Relaxed structures from a DFT study of La in place of Hf at the head-to-tail 90° domain wall on (011) in polar orthorhombic (Pca21) HfO2

They can include metastable forms and reference structures, such as a clean host or a free molecule. Learned potentials proposed many of the starting structures, and made any amorphous part.

The defect with the wall at one place (Hf87LaO176, charge -1), relaxed in r2SCAN+rVV10:
264
Lattice="7.1141 5.2312 0 0 10.4624 0 3.5564 -0.0795 39.3342" pbc="T T T"
O 1.449 3.367 0.331
O 1.448 8.598 0.333
O 4.867 3.717 0.793
O 1.607 6.049 0.829
O 4.868 8.948 0.793
O 1.607 11.281 0.83
Hf 6.685 7.951 0.865
Hf 6.684 13.181 0.863
Hf 3.169 2.463 0.963
O 5.038 6.354 1.013
Hf 3.169 7.694 0.962
O 5.04 11.585 1.013
O 6.785 9.683 2.147
O 6.784 14.915 2.146
O 2.956 4.058 2.52
O 2.956 9.29 2.52
Hf 4.836 5.037 2.627
O 7.158 7.096 2.625
Hf 4.836 10.268 2.627
O 7.158 12.328 2.624
Hf 1.331 5.394 2.776
O 3.196 6.656 2.78
Hf 1.331 10.625 2.776
O 3.197 11.887 2.78
O 4.957 8.538 3.882
O 4.957 13.769 3.882
O 1.149 3.8 4.35
O 1.149 9.031 4.349
Hf 3 2.771 4.413
O 5.432 5.917 4.358
Hf 3 8.002 4.413
O 5.432 11.148 4.359
O 1.421 1.202 4.624
O 1.422 6.433 4.624
Hf 6.653 7.671 4.561
Hf 6.653 12.902 4.561
O 3.176 4.514 5.634
O 3.176 9.745 5.634
O 3.666 7.139 6.122
O 6.46 9.242 6.129
O 3.665 12.37 6.122
O 6.46 14.473 6.129
Hf 1.201 5.049 6.199
Hf 1.201 10.28 6.199
Hf 4.864 5.385 6.324
Hf 4.864 10.616 6.324
O 6.733 6.615 6.407
O 6.733 11.847 6.406
O 1.382 3.304 7.418
O 1.382 8.535 7.418
O 4.672 3.815 7.895
O 1.887 5.911 7.897
O 4.672 9.046 7.895
O 1.886 11.142 7.897
Hf 6.517 7.997 7.982
Hf 6.517 13.228 7.982
Hf 3.078 2.443 8.104
Hf 3.078 7.674 8.104
O 4.939 6.437 8.182
O 4.939 11.668 8.182
O 6.705 4.491 9.239
O 6.705 9.722 9.24
O 2.896 4.009 9.669
O 7.206 7.115 9.669
O 2.896 9.24 9.669
O 7.205 12.347 9.669
Hf 4.723 5.062 9.761
Hf 4.723 10.293 9.761
Hf 1.302 5.366 9.885
Hf 1.302 10.597 9.885
O 3.128 6.627 9.951
O 3.128 11.858 9.951
O 4.894 3.335 11.007
O 4.894 8.566 11.007
O 1.196 3.769 11.45
O 5.313 5.981 11.445
O 1.196 9 11.45
O 5.313 11.212 11.445
Hf 2.972 2.714 11.571
Hf 6.628 7.716 11.637
Hf 2.972 7.945 11.571
Hf 6.628 12.947 11.637
O 1.357 1.15 11.741
O 1.357 6.381 11.741
O 3.165 4.375 13.019
O 3.165 9.607 13.018
O 6.496 4.111 13.063
O 6.496 9.342 13.063
O 3.515 1.78 13.291
O 3.514 7.011 13.291
O 6.586 6.722 13.436
Hf 8.273 10.279 13.35
O 6.587 11.953 13.436
Hf 8.273 15.51 13.35
Hf 4.893 5.362 13.456
Hf 4.893 10.593 13.456
O 1.371 3.319 14.593
O 1.371 8.55 14.593
O 5.07 3.695 15.063
O 8.299 6.003 15.126
O 5.07 8.925 15.063
O 8.3 11.234 15.127
Hf 3.251 2.694 15.174
Hf 3.25 7.924 15.175
O 4.892 6.333 15.318
Hf 6.765 7.652 15.282
O 4.894 11.564 15.318
Hf 6.765 12.883 15.282
O 3.144 4.429 16.414
O 3.144 9.66 16.414
O 6.979 4.012 16.798
O 6.979 9.243 16.799
O 2.751 1.836 16.913
Hf 5.095 4.997 16.934
O 2.75 7.068 16.915
Hf 5.095 10.227 16.935
Hf 8.596 5.357 17.09
O 6.733 6.606 17.086
Hf 8.596 10.588 17.091
O 6.735 11.838 17.087
O 4.965 3.256 18.142
O 4.964 8.486 18.145
O 4.476 5.874 18.647
O 8.782 9 18.631
O 4.477 11.104 18.645
O 8.78 14.234 18.633
Hf 6.923 7.967 18.726
Hf 6.924 13.2 18.725
Hf 3.272 2.397 18.868
O 8.505 6.405 18.925
Hf 3.267 7.632 18.872
O 8.507 11.635 18.928
O 6.736 4.497 19.893
O 6.741 9.724 19.891
O 3.477 3.957 20.407
O 6.237 7.109 20.416
O 3.474 9.196 20.406
O 6.232 12.341 20.408
Hf 8.717 5.011 20.511
Hf 8.724 10.23 20.505
Hf 5.051 5.353 20.632
Hf 5.056 10.579 20.638
O 3.188 1.33 20.701
O 3.19 6.565 20.705
O 8.521 13.708 21.639
O 8.522 8.463 21.657
O 5.271 3.783 22.189
O 8.004 5.862 22.201
O 5.271 9.024 22.188
O 7.996 11.083 22.176
Hf 3.397 2.725 22.278
Hf 3.394 7.98 22.279
Hf 6.836 7.626 22.425
Hf 6.851 12.846 22.411
O 4.979 6.42 22.483
O 4.982 11.647 22.478
O 3.193 4.492 23.399
O 3.208 9.758 23.408
O 2.591 7.154 23.916
O 2.702 1.887 23.977
O 7.07 3.926 23.973
Hf 5.193 4.994 24.024
O 7.057 9.189 23.956
Hf 5.19 10.246 24.068
Hf 8.637 5.352 24.211
Hf 8.64 10.589 24.185
O 6.767 6.555 24.29
O 6.749 11.785 24.253
O 4.997 8.504 25.246
O 5.004 3.321 25.349
O 4.304 5.915 25.542
O 8.838 9.051 25.733
O 8.952 14.275 25.683
Hf 6.999 7.993 25.842
O 4.481 11.115 25.767
Hf 7.031 13.18 25.833
Hf 3.288 2.388 26.002
Hf 3.291 7.633 25.965
O 8.534 11.653 26.038
O 8.59 6.427 26.06
O 7.031 4.437 26.924
O 6.781 9.786 27.001
O 3.324 3.819 27.598
O 6.389 7.246 27.578
O 3.537 9.166 27.579
O 6.252 12.392 27.574
Hf 8.825 4.995 27.658
La 5.128 5.24 27.699
Hf 8.726 10.251 27.653
O 3.102 6.613 27.846
Hf 5.093 10.587 27.776
O 3.235 1.307 27.867
O 8.548 13.743 28.894
O 8.514 8.543 28.974
O 8.049 5.867 29.355
Hf 3.432 7.945 29.441
O 5.295 9.041 29.357
O 8.008 11.09 29.37
Hf 3.375 2.693 29.462
O 5.222 3.658 29.532
Hf 6.84 7.632 29.585
O 4.997 11.589 29.638
Hf 6.863 12.843 29.582
O 4.955 6.492 29.784
O 3.206 4.479 30.681
O 3.221 9.694 30.662
O 7.056 3.954 31.178
Hf 5.191 5.005 31.233
O 9.84 7.074 31.182
O 7.027 9.191 31.2
Hf 5.194 10.241 31.22
O 9.771 12.339 31.156
Hf 8.634 5.327 31.349
Hf 8.626 10.563 31.34
O 6.756 11.805 31.445
O 6.808 6.554 31.454
O 5.008 3.273 32.514
O 4.997 8.482 32.462
O 4.495 5.864 32.942
O 8.826 8.989 32.946
O 4.506 11.091 32.945
Hf 6.983 7.938 33.011
Hf 6.983 13.176 33.014
O 8.825 14.231 32.95
Hf 3.309 2.389 33.143
Hf 3.299 7.62 33.115
O 8.564 6.376 33.232
O 8.548 11.604 33.219
O 6.798 4.43 34.312
O 6.792 9.653 34.308
O 3.475 3.959 34.735
O 6.292 7.06 34.716
O 3.485 9.186 34.724
O 6.302 12.288 34.719
Hf 8.778 5.01 34.795
Hf 8.77 10.242 34.79
Hf 5.077 5.312 34.906
Hf 5.082 10.543 34.911
O 3.253 1.347 34.997
O 3.243 6.581 34.984
O 8.599 8.523 36.08
O 8.601 13.754 36.08
O 5.181 3.714 36.51
O 8.184 5.929 36.495
O 5.18 8.945 36.512
O 8.183 11.158 36.494
Hf 3.408 2.66 36.604
Hf 3.408 7.887 36.595
Hf 6.864 7.662 36.663
Hf 6.866 12.894 36.666
O 5.013 6.319 36.773
O 5.019 11.554 36.779
O 6.99 4.046 38.139
O 6.99 9.276 38.14
O 10.327 9.54 38.096
O 10.326 14.772 38.095
O 9.982 6.954 38.333
O 9.983 12.185 38.33
Hf 5.216 5.001 38.381
Hf 5.215 10.23 38.383
Hf 8.598 5.307 38.478
O 6.888 6.663 38.473
Hf 8.598 10.539 38.479
O 6.893 11.895 38.476

The defect with the wall at one place (Hf87LaO176, charge -1), relaxed in r2SCAN+rVV10:
264
Lattice="7.1141 5.2312 0 0 10.4624 0 3.5564 -0.0795 39.3342" pbc="T T T"
O 1.422 3.355 0.27
O 1.422 8.587 0.271
O 4.837 3.732 0.74
O 4.838 8.962 0.74
O 1.608 6.039 0.803
O 1.607 11.271 0.804
Hf 6.657 7.96 0.852
Hf 6.657 13.193 0.851
Hf 3.142 2.457 0.96
O 5.015 6.37 0.995
Hf 3.142 7.688 0.959
O 5.013 11.601 0.996
O 6.764 9.696 2.092
O 6.763 14.928 2.092
O 2.928 4.048 2.475
O 2.928 9.279 2.477
Hf 4.812 5.033 2.612
O 7.158 7.105 2.592
Hf 4.812 10.263 2.613
O 7.157 12.335 2.59
Hf 1.312 5.393 2.768
O 3.175 6.642 2.764
Hf 1.312 10.625 2.769
O 3.173 11.874 2.765
O 4.943 8.522 3.822
O 4.942 13.755 3.819
O 1.127 3.809 4.31
O 5.431 5.91 4.324
O 1.125 9.036 4.309
O 5.43 11.14 4.322
Hf 2.983 2.774 4.402
Hf 2.984 8.003 4.403
Hf 6.64 7.669 4.549
Hf 6.636 12.896 4.545
O 1.401 1.209 4.605
O 1.403 6.442 4.603
O 3.171 4.534 5.571
O 3.167 9.76 5.569
O 3.671 7.146 6.093
O 6.434 9.232 6.083
O 3.676 12.377 6.085
O 6.43 14.456 6.085
Hf 1.19 5.047 6.188
Hf 1.183 10.266 6.182
Hf 4.856 5.39 6.309
Hf 4.851 10.615 6.315
O 6.717 6.601 6.383
O 6.719 11.829 6.379
O 1.387 3.282 7.316
O 1.385 8.5 7.335
O 4.636 3.819 7.866
O 1.903 5.898 7.878
O 4.636 9.061 7.866
O 1.912 11.119 7.853
Hf 6.514 8.016 7.956
Hf 6.511 13.224 7.956
Hf 3.057 2.42 8.089
Hf 3.071 7.663 8.102
O 4.928 6.456 8.16
O 4.926 11.684 8.155
O 6.714 4.529 9.076
O 6.7 9.795 9.085
O 7.317 7.19 9.593
O 2.85 9.226 9.633
O 2.837 3.962 9.65
Hf 4.714 5.03 9.701
Hf 4.717 10.282 9.745
O 7.206 12.386 9.654
Hf 1.271 5.388 9.888
Hf 1.267 10.625 9.862
O 3.158 11.821 9.93
O 3.14 6.591 9.967
O 4.911 8.54 10.923
O 4.903 3.357 11.026
O 5.604 5.951 11.219
O 1.069 9.087 11.41
O 8.07 9.081 11.36
O 5.427 11.152 11.444
Hf 2.876 2.755 11.51
Hf 2.909 8.03 11.52
Hf 6.617 7.67 11.643
O 1.374 1.228 11.715
O 1.317 6.463 11.737
Hf 6.619 12.886 11.679
O 2.876 4.473 12.602
O 3.126 9.823 12.677
O 3.655 1.965 13.251
O 3.519 7.282 13.255
O 6.37 9.202 13.256
Hf 8.197 10.263 13.335
O 6.583 14.318 13.274
Hf 8.295 15.519 13.33
La 4.779 5.275 13.375
O 6.805 6.649 13.523
Hf 4.814 10.624 13.453
O 6.672 11.806 13.544
O 1.359 3.317 14.571
O 1.393 8.579 14.651
O 1.899 0.663 15.047
O 1.857 5.903 15.032
O 4.612 9.077 15.034
Hf 6.475 7.982 15.118
Hf 6.532 13.192 15.139
O 4.685 3.694 15.209
Hf 3.044 2.417 15.259
Hf 3.067 7.668 15.262
O 4.91 11.625 15.315
O 4.952 6.528 15.461
O 6.685 9.73 16.339
O 6.701 4.515 16.357
O 7.25 7.144 16.832
O 2.85 3.99 16.855
Hf 4.716 5.041 16.91
O 2.879 9.227 16.877
Hf 4.713 10.277 16.897
O 7.18 12.342 16.859
Hf 8.395 5.368 17.017
Hf 8.386 10.594 17.026
O 3.151 1.379 17.122
O 3.098 6.59 17.131
O 4.91 8.518 18.139
O 4.899 3.309 18.191
O 5.411 5.9 18.619
O 8.196 9.036 18.627
O 5.4 11.127 18.622
O 8.195 14.257 18.622
Hf 2.924 2.75 18.69
Hf 2.924 7.974 18.688
Hf 6.608 7.656 18.793
Hf 6.597 12.888 18.82
O 8.473 6.408 18.896
O 8.457 11.643 18.908
O 3.109 4.466 19.989
O 3.114 9.689 19.985
O 3.604 1.862 20.396
O 6.431 3.995 20.412
O 3.614 7.096 20.392
O 6.422 9.223 20.401
Hf 8.25 5.046 20.467
Hf 8.243 10.277 20.472
Hf 4.829 5.348 20.582
Hf 4.825 10.579 20.588
O 6.664 6.617 20.661
O 6.654 11.846 20.674
O 8.419 8.559 21.757
O 8.421 13.79 21.757
O 4.725 3.751 22.187
O 8.837 5.963 22.171
O 4.726 8.982 22.189
O 8.837 11.197 22.172
Hf 3.041 2.467 22.343
Hf 3.042 7.698 22.34
Hf 6.498 7.923 22.272
Hf 6.498 13.159 22.281
O 4.893 6.356 22.45
O 4.888 11.59 22.456
O 2.916 4.081 23.817
O 6.693 4.345 23.773
O 2.917 9.312 23.817
O 6.694 9.576 23.772
O 7.037 6.99 24.006
O 7.038 12.221 24.01
Hf 4.69 5.037 24.058
Hf 4.691 10.266 24.06
O 3.013 1.469 24.152
Hf 8.422 5.343 24.155
O 3.018 6.699 24.15
Hf 8.422 10.574 24.155
O 4.901 3.323 25.342
O 4.901 8.554 25.344
O 4.742 6.005 25.841
O 8.596 8.905 25.805
O 4.742 11.237 25.841
O 8.596 14.136 25.805
Hf 6.78 7.907 25.874
Hf 6.779 13.139 25.876
Hf 3.18 2.419 25.974
O 8.424 6.311 26.024
Hf 3.18 7.65 25.973
O 8.426 11.542 26.023
O 6.679 4.409 27.158
O 6.68 9.64 27.157
O 3.394 4.015 27.531
O 3.394 9.246 27.531
Hf 8.627 4.993 27.638
O 6.306 7.053 27.635
Hf 8.627 10.225 27.638
O 6.306 12.284 27.636
O 3.153 1.382 27.791
Hf 5.019 5.351 27.787
O 3.153 6.613 27.791
Hf 5.019 10.581 27.787
O 8.507 8.495 28.893
O 8.506 13.726 28.893
Hf 3.35 2.727 29.424
O 5.2 3.756 29.361
O 8.032 5.874 29.37
Hf 3.35 7.958 29.424
O 5.2 8.988 29.361
O 8.032 11.105 29.37
O 4.928 6.39 29.635
Hf 6.811 7.628 29.572
O 4.928 11.621 29.635
Hf 6.811 12.859 29.573
O 3.174 4.471 30.646
O 3.174 9.702 30.646
O 7.004 3.967 31.14
O 9.799 7.096 31.134
O 7.004 9.199 31.14
O 9.799 12.327 31.134
Hf 5.149 5.006 31.211
Hf 5.149 10.237 31.211
Hf 8.599 5.341 31.336
Hf 8.599 10.573 31.336
O 6.731 6.572 31.418
O 6.731 11.803 31.418
O 4.968 3.261 32.429
O 4.968 8.492 32.429
O 4.463 5.868 32.909
O 8.792 9.003 32.906
O 4.463 11.099 32.909
O 8.792 14.234 32.906
Hf 6.947 7.954 32.994
Hf 6.947 13.185 32.994
Hf 3.272 2.4 33.115
Hf 3.272 7.631 33.115
O 8.525 6.394 33.194
O 8.525 11.625 33.194
O 6.759 4.448 34.251
O 6.759 9.679 34.251
O 3.454 3.966 34.681
O 6.258 7.072 34.681
O 3.454 9.197 34.681
O 6.259 12.303 34.681
Hf 8.741 5.019 34.772
Hf 8.741 10.25 34.772
Hf 5.047 5.323 34.896
Hf 5.047 10.554 34.896
O 3.222 1.353 34.963
O 3.222 6.584 34.963
O 8.569 8.523 36.019
O 8.569 13.754 36.019
O 5.153 3.726 36.461
O 8.151 5.938 36.456
O 5.153 8.957 36.462
O 8.151 11.169 36.457
Hf 3.378 2.671 36.583
Hf 6.836 7.673 36.648
Hf 3.378 7.902 36.583
Hf 6.836 12.904 36.648
O 4.993 6.338 36.752
O 4.993 11.569 36.752
O 10.298 9.563 38.029
O 10.298 14.794 38.03
O 6.968 4.068 38.074
O 6.967 9.299 38.075
O 9.95 6.967 38.302
O 9.949 12.199 38.303
Hf 5.191 5.005 38.362
O 6.878 6.68 38.448
Hf 5.191 10.236 38.362
O 6.877 11.911 38.448
Hf 8.57 5.319 38.467
Hf 8.57 10.55 38.468

The defect with the wall at one place (Hf87LaO176, charge -1), relaxed in r2SCAN+rVV10:
264
Lattice="7.1141 5.2312 0 0 10.4624 0 3.5564 -0.0795 39.3342" pbc="T T T"
O 1.449 3.362 0.296
O 1.449 8.593 0.296
O 4.865 3.726 0.763
O 1.621 6.045 0.813
O 4.865 8.957 0.763
O 1.621 11.277 0.813
Hf 6.683 7.957 0.854
Hf 6.683 13.189 0.854
Hf 3.169 2.461 0.957
O 5.04 6.364 1
Hf 3.169 7.692 0.957
O 5.04 11.595 1
O 6.786 9.692 2.114
O 6.786 14.923 2.114
O 2.954 4.056 2.493
O 2.954 9.287 2.493
Hf 4.836 5.037 2.616
O 7.168 7.103 2.604
Hf 4.836 10.268 2.616
O 7.168 12.334 2.604
Hf 1.332 5.396 2.768
O 3.196 6.651 2.768
Hf 1.332 10.627 2.768
O 3.196 11.882 2.768
O 4.96 8.534 3.849
O 4.96 13.766 3.848
O 1.148 3.805 4.323
O 5.441 5.917 4.336
O 1.148 9.036 4.324
O 5.441 11.148 4.336
Hf 3.002 2.774 4.402
Hf 3.002 8.005 4.402
O 1.42 1.209 4.609
O 1.42 6.441 4.609
Hf 6.655 7.673 4.551
Hf 6.655 12.904 4.551
O 3.179 4.523 5.601
O 3.179 9.754 5.601
O 3.674 7.143 6.099
O 6.46 9.242 6.103
O 3.673 12.374 6.1
O 6.459 14.473 6.103
Hf 1.203 5.051 6.187
Hf 1.203 10.282 6.187
Hf 4.867 5.387 6.314
Hf 4.867 10.619 6.314
O 6.731 6.614 6.39
O 6.731 11.845 6.39
O 1.385 3.303 7.385
O 1.384 8.534 7.386
O 4.673 3.821 7.867
O 1.892 5.914 7.873
O 4.674 9.053 7.867
O 1.894 11.145 7.873
Hf 6.519 8.001 7.969
Hf 6.519 13.232 7.97
Hf 3.08 2.448 8.093
Hf 3.08 7.679 8.092
O 4.938 6.444 8.165
O 4.938 11.675 8.165
O 6.709 4.496 9.213
O 6.708 9.727 9.214
O 2.897 4.012 9.64
O 7.213 7.117 9.645
O 2.9 9.244 9.638
O 7.208 12.347 9.646
Hf 4.725 5.065 9.749
Hf 4.725 10.298 9.749
Hf 1.307 5.367 9.874
O 3.123 6.628 9.93
Hf 1.308 10.598 9.873
O 3.125 11.86 9.932
O 4.896 3.333 10.973
O 4.898 8.567 10.972
O 1.211 3.768 11.427
O 5.301 5.996 11.421
O 1.213 8.992 11.42
O 5.301 11.226 11.428
Hf 2.981 2.712 11.563
Hf 6.634 7.727 11.62
Hf 2.985 7.94 11.56
Hf 6.634 12.953 11.624
O 1.356 1.148 11.722
O 1.354 6.38 11.723
O 6.5 4.137 12.996
O 3.18 4.37 13.008
O 6.497 9.373 13.009
O 3.18 9.6 12.997
O 3.506 1.772 13.28
O 3.505 6.999 13.276
Hf 8.278 10.281 13.342
Hf 8.282 15.498 13.33
O 6.574 6.747 13.409
Hf 4.9 10.61 13.448
O 6.58 11.975 13.425
Hf 4.907 5.373 13.451
O 1.372 3.304 14.538
O 1.371 8.525 14.55
O 5.113 3.717 15.037
O 5.099 8.931 15.042
Hf 3.267 2.74 15.149
O 8.231 5.958 15.108
O 8.269 11.213 15.129
Hf 3.26 7.928 15.156
O 4.907 6.354 15.305
Hf 6.79 7.626 15.282
O 4.904 11.591 15.314
Hf 6.779 12.87 15.3
O 3.171 4.482 16.345
O 3.15 9.67 16.344
O 2.641 1.909 16.842
O 7.001 4.004 16.787
O 7.013 9.202 16.802
Hf 5.116 5.009 16.933
O 2.762 7.09 16.904
Hf 5.115 10.204 16.885
Hf 8.621 5.366 17.08
O 6.715 6.582 17.085
Hf 8.62 10.591 17.107
O 6.747 11.814 17.114
O 4.982 3.284 18.148
O 4.987 8.559 18.258
O 4.32 11.157 18.431
O 1.789 3.791 18.565
O 8.793 14.265 18.613
O 4.481 5.887 18.658
Hf 6.989 7.954 18.71
Hf 6.956 13.229 18.719
Hf 3.273 2.406 18.851
O 8.496 6.42 18.917
Hf 3.268 7.621 18.896
O 8.558 11.657 18.94
O 7.003 9.666 19.808
O 6.756 4.551 19.89
O 3.507 3.94 20.46
Hf 8.693 5.019 20.537
O 6.236 7.16 20.457
O 3.292 9.058 20.482
Hf 8.792 10.224 20.543
O 6.37 12.476 20.456
La 5.102 10.47 20.582
O 3.073 1.383 20.725
Hf 5.068 5.356 20.66
O 3.207 6.539 20.751
O 8.521 8.511 21.779
O 8.487 13.774 21.859
O 5.267 3.809 22.239
O 8.019 11.096 22.238
Hf 3.404 2.715 22.322
O 7.981 5.858 22.254
Hf 3.347 7.928 22.346
O 5.196 8.889 22.415
O 4.971 6.358 22.52
Hf 6.837 7.612 22.465
Hf 6.813 12.862 22.467
O 4.926 11.723 22.666
O 3.194 4.468 23.539
O 3.179 9.715 23.559
O 2.625 1.881 24.038
O 7.005 3.957 24.079
Hf 5.168 5.006 24.102
O 2.694 7.078 24.063
O 7.034 9.182 24.058
Hf 5.166 10.234 24.116
Hf 8.598 5.334 24.224
Hf 8.607 10.56 24.231
O 6.728 6.572 24.33
O 6.779 11.785 24.337
O 4.965 3.242 25.327
O 4.975 8.494 25.378
O 4.468 5.857 25.827
O 8.811 9.008 25.835
O 4.459 11.092 25.825
O 8.812 14.228 25.831
Hf 6.957 7.955 25.892
Hf 6.958 13.178 25.889
Hf 3.27 2.382 25.995
Hf 3.281 7.613 26.023
O 8.519 6.378 26.102
O 8.534 11.613 26.113
O 6.757 4.465 27.114
O 6.762 9.704 27.118
O 3.483 3.947 27.608
O 6.258 7.088 27.604
O 3.475 9.182 27.618
O 6.249 12.321 27.601
Hf 8.741 5 27.665
Hf 8.748 10.232 27.67
Hf 5.065 5.334 27.786
Hf 5.061 10.566 27.782
O 3.192 1.337 27.876
O 3.202 6.566 27.888
O 8.543 8.479 28.886
O 8.541 13.709 28.887
Hf 3.415 2.717 29.439
O 5.267 3.768 29.385
O 8.039 5.857 29.379
Hf 3.416 7.951 29.448
O 5.268 8.999 29.384
O 8.039 11.09 29.379
Hf 6.85 7.614 29.565
Hf 6.848 12.845 29.563
O 4.985 6.385 29.658
O 4.981 11.613 29.653
O 3.214 4.469 30.659
O 3.215 9.7 30.663
O 7.05 3.952 31.161
Hf 5.2 5.002 31.22
O 9.827 7.09 31.151
O 7.05 9.184 31.161
Hf 5.201 10.234 31.219
O 9.827 12.321 31.154
Hf 8.636 5.336 31.342
Hf 8.636 10.567 31.342
O 6.771 6.566 31.434
O 6.769 11.798 31.432
O 5.005 3.256 32.446
O 5.005 8.487 32.445
O 4.5 5.861 32.925
O 8.829 8.998 32.928
O 4.501 11.092 32.925
O 8.829 14.229 32.928
Hf 6.987 7.946 33
Hf 6.987 13.177 32.999
Hf 3.309 2.392 33.12
Hf 3.309 7.623 33.121
O 8.558 6.385 33.209
O 8.556 11.616 33.209
O 6.793 4.437 34.273
O 6.793 9.668 34.273
O 3.487 3.959 34.702
O 6.292 7.067 34.696
O 3.487 9.191 34.702
O 6.292 12.299 34.696
Hf 8.776 5.012 34.78
Hf 8.776 10.244 34.78
Hf 5.082 5.318 34.901
Hf 5.082 10.55 34.901
O 3.251 1.348 34.975
O 3.251 6.579 34.975
O 8.601 8.522 36.045
O 8.602 13.753 36.045
O 5.184 3.722 36.483
O 8.18 5.932 36.472
O 5.184 8.953 36.483
O 8.18 11.163 36.472
Hf 3.411 2.665 36.588
Hf 3.411 7.896 36.588
Hf 6.867 7.668 36.654
Hf 6.867 12.899 36.654
O 5.02 6.332 36.762
O 5.02 11.563 36.762
O 6.994 4.057 38.103
O 6.994 9.288 38.103
O 10.327 9.553 38.058
O 10.328 14.784 38.058
O 9.979 6.962 38.313
O 9.979 12.193 38.313
Hf 5.219 5.003 38.368
Hf 5.219 10.235 38.369
Hf 8.599 5.314 38.47
O 6.899 6.672 38.458
Hf 8.599 10.546 38.47
O 6.899 11.903 38.458
